Relaxed structures from a DFT study of Mn substituting for Al at the Σ5 (310)[001] symmetric tilt grain boundary in θ-CuAl2

They can include metastable forms and reference structures, such as a clean host or a free molecule. Learned potentials proposed many of the starting structures, and made any amorphous part.

A slab (Al111Cu56Mn, net moment 4.2 μB), relaxed in r2SCAN with the first 28 atoms held:
168
Lattice="9.5995 0 0 -2.3999 9.4891 0 0 0 38.23" pbc="T T F"
Cu -1.171 4.779 16.171
Cu 1.175 4.779 16.171
Cu 3.628 4.779 16.171
Cu 5.974 4.779 16.171
Al 2.402 2.585 16.505
Al 7.201 2.585 16.505
Al 0.002 8.845 16.641
Al 4.801 8.845 16.641
Al 0.002 6.408 18.136
Al 4.801 6.408 18.136
Cu 1.198 1.093 18.152
Cu 3.605 1.093 18.152
Cu 5.998 1.093 18.152
Cu 8.405 1.093 18.152
Al 0.002 3.423 18.158
Al 4.801 3.423 18.158
Al 2.402 5.254 18.166
Al 7.201 5.254 18.166
Al 2.402 8.339 18.163
Al 7.201 8.339 18.163
Al 0.002 8.835 19.67
Al 4.801 8.835 19.67
Al 2.402 2.576 19.808
Al 7.201 2.576 19.808
Cu -1.171 4.767 20.154
Cu 1.176 4.767 20.154
Cu 3.628 4.767 20.154
Cu 5.975 4.767 20.154
Al 2.413 0.142 6.519
Al 7.213 0.143 6.519
Al 0.013 6.917 6.592
Al 4.812 6.917 6.592
Cu -1.176 4.749 6.792
Cu 1.204 4.749 6.789
Cu 3.624 4.749 6.792
Cu 6.004 4.75 6.79
Al 2.414 8.763 7.141
Al 7.214 8.763 7.14
Al 0.013 2.617 7.183
Al 4.812 2.618 7.184
Al 2.411 3.214 8.348
Al 7.211 3.215 8.348
Al 2.415 6.342 8.287
Al 7.215 6.343 8.287
Cu 1.215 0.979 8.629
Cu 3.606 0.979 8.628
Cu 6.015 0.98 8.629
Cu 8.406 0.979 8.629
Al 0.018 5.065 9.022
Al 4.818 5.065 9.022
Al 0.012 8.248 8.978
Al 4.812 8.249 8.978
Al 0.005 2.603 10.167
Al 4.805 2.604 10.168
Al 2.412 8.931 10.277
Al 7.212 8.931 10.277
Cu -1.189 6.697 10.547
Cu 1.218 6.698 10.548
Cu 3.611 6.697 10.547
Cu 6.018 6.698 10.548
Al 2.413 4.451 10.759
Al 7.212 4.451 10.759
Al 2.407 1.226 10.881
Al 7.207 1.226 10.881
Al 0.008 5.128 12.143
Al 4.808 5.127 12.143
Al 0.009 8.323 12.115
Al 4.809 8.324 12.115
Cu 1.206 2.886 12.401
Cu 3.603 2.886 12.404
Cu 6.006 2.886 12.4
Cu 8.403 2.886 12.404
Al 0.005 0.638 12.689
Al 4.805 0.638 12.689
Al 2.413 6.974 12.778
Al 7.212 6.975 12.778
Al 2.4 4.54 13.943
Al 7.2 4.54 13.943
Al 2.404 1.35 14.064
Al 7.203 1.35 14.064
Cu -1.193 8.602 14.369
Cu 1.202 8.6 14.368
Cu 3.607 8.602 14.369
Cu 6.001 8.6 14.368
Al 0.003 6.339 14.54
Al 4.802 6.339 14.54
Al 0.003 3.155 14.627
Al 4.803 3.156 14.627
Al 0 0.77 15.909
Al 4.799 0.77 15.909
Al 2.402 6.984 15.893
Al 7.202 6.983 15.892
Al 0.002 0.75 20.407
Al 4.801 0.75 20.407
Al 2.401 6.972 20.434
Al 7.201 6.971 20.435
Al 0.006 3.139 21.678
Al 4.803 3.139 21.679
Al 0.002 6.32 21.791
Al 4.801 6.321 21.789
Cu -1.193 8.581 21.955
Cu 1.199 8.581 21.956
Cu 3.607 8.581 21.953
Cu 5.999 8.581 21.956
Al 2.404 1.329 22.242
Al 7.202 1.327 22.244
Al 2.401 4.531 22.384
Al 7.201 4.528 22.382
Al 0.005 0.616 23.629
Al 4.804 0.616 23.628
Al 2.407 6.957 23.563
Al 7.21 6.954 23.561
Cu 1.206 2.857 23.895
Cu 3.603 2.861 23.896
Cu 6.006 2.857 23.897
Cu 8.403 2.858 23.893
Al 0.006 5.108 24.179
Al 4.805 5.109 24.18
Al 0.006 8.298 24.218
Al 4.803 8.3 24.213
Al 2.411 1.216 25.439
Al 7.205 1.216 25.441
Al 2.406 4.431 25.527
Al 7.209 4.43 25.525
Cu -1.189 6.676 25.812
Cu 1.208 6.677 25.813
Cu 3.61 6.683 25.805
Cu 6.009 6.681 25.799
Al 0.008 2.594 26.127
Al 4.806 2.598 26.133
Al 2.406 8.916 26.056
Al 7.21 8.913 26.057
Al 0.012 5.011 27.33
Al 4.809 5.023 27.321
Al 0.014 8.211 27.483
Al 4.811 8.219 27.465
Cu 1.218 0.968 27.679
Cu 3.604 0.973 27.683
Cu 6.011 0.972 27.684
Cu 8.403 0.967 27.677
Al 2.407 3.204 27.93
Al 7.206 3.201 27.927
Al 2.402 6.386 28.05
Al 7.212 6.377 28.042
Al 0.006 2.514 29.247
Al 2.412 8.847 29.212
Al 7.209 8.826 29.197
Al 4.804 2.536 29.283
Cu 6.011 4.747 29.533
Cu 3.604 4.752 29.54
Cu -1.186 4.728 29.565
Cu 1.201 4.732 29.571
Al 7.208 0.642 29.949
Al 0.007 6.947 29.901
Al 4.803 6.955 29.884
Al 2.407 0.637 29.952
Al 2.462 3.078 31.132
Al 7.158 3.079 31.131
Al 2.418 6.336 31.075
Al 7.194 6.312 31.081
Cu -1.207 8.488 31.419
Cu 1.226 8.521 31.425
Cu 3.589 8.531 31.426
Cu 6.015 8.494 31.419
Al 0.006 1.176 31.632
Al 4.798 1.276 31.704
Al 0.01 3.902 31.685
Mn 4.811 4.051 31.732
